Relaxed crystal structures

Ca2Mg(CO3)3 (P31c), relaxed in r2SCAN:
{"group": "P31c", "cell": {"a": 4.843, "c": 16.598}, "sites": [["Ca", "2a", 0, 0, 0], ["Ca", "2b", "1/3", "2/3", 0.1816], ["Mg", "2b", "1/3", "2/3", 0.8394], ["C", "2a", 0, 0, 0.2667], ["C", "2b", "1/3", "2/3", 0.4115], ["C", "2b", "1/3", "2/3", 0.5936], ["O", "6c", 0.0389, 0.2827, 0.7657], ["O", "6c", 0.0516, 0.6305, 0.4129], ["O", "6c", 0.0725, 0.6752, 0.5933]]}

Sr2Mg(CO3)3 (P31c), relaxed in r2SCAN:
{"group": "P31c", "cell": {"a": 4.982, "c": 17.212}, "sites": [["Sr", "2a", 0, 0, 0], ["Sr", "2b", "1/3", "2/3", 0.1915], ["Mg", "2b", "1/3", "2/3", 0.845], ["C", "2a", 0, 0, 0.2754], ["C", "2b", "1/3", "2/3", 0.4144], ["C", "2b", "1/3", "2/3", 0.5977], ["O", "6c", 0.0757, 0.2873, 0.7739], ["O", "6c", 0.0468, 0.5937, 0.4161], ["O", "6c", 0.0799, 0.6756, 0.5976]]}

Ba2Mg(CO3)3 (P31c), relaxed in r2SCAN:
{"group": "P31c", "cell": {"a": 5.112, "c": 17.768}, "sites": [["Ba", "2a", 0, 0, 0], ["Ba", "2b", "1/3", "2/3", 0.2038], ["Mg", "2b", "1/3", "2/3", 0.8525], ["C", "2a", 0, 0, 0.2853], ["C", "2b", "1/3", "2/3", 0.4204], ["C", "2b", "1/3", "2/3", 0.6048], ["O", "6c", 0.1478, 0.2903, 0.7835], ["O", "6c", 0.043, 0.5222, 0.4224], ["O", "6c", 0.0905, 0.6835, 0.6048]]}

Ba2Sr(CO3)3 (P63mc), relaxed in r2SCAN:
{"group": "P6_3mc", "cell": {"a": 5.261, "c": 17.972}, "sites": [["Ba", "2a", 0, 0, 0], ["Ba", "2b", "1/3", "2/3", 0.174], ["Sr", "2b", "1/3", "2/3", 0.8397], ["C", "2a", 0, 0, 0.2892], ["C", "2b", "1/3", "2/3", 0.4421], ["C", "2b", "1/3", "2/3", 0.6165], ["O", "6c", 0.1413, 0.8587, 0.2905], ["O", "6c", 0.1921, 0.8079, 0.6177], ["O", "6c", 0.4747, 0.5253, 0.4437]]}

BaCO3 (R-3c), relaxed in r2SCAN:
{"group": "R-3c", "cell": {"a": 5.403, "c": 20.235}, "sites": [["Ba", "6b", 0, 0, 0], ["C", "6a", 0, 0, 0.25], ["O", "18e", 0.2385, 0, 0.25]]}

SrCa2(CO3)3 (P31c), relaxed in r2SCAN:
{"group": "P31c", "cell": {"a": 5.033, "c": 17.741}, "sites": [["Ca", "2a", 0, 0, 0], ["Ca", "2b", "1/3", "2/3", 0.1605], ["Sr", "2b", "1/3", "2/3", 0.8306], ["C", "2a", 0, 0, 0.2404], ["C", "2b", "1/3", "2/3", 0.4116], ["C", "2b", "1/3", "2/3", 0.5812], ["O", "6c", -0.0195, 0.2452, 0.7408], ["O", "6c", 0.1139, 0.7277, 0.411], ["O", "6c", 0.0779, 0.6674, 0.5808]]}
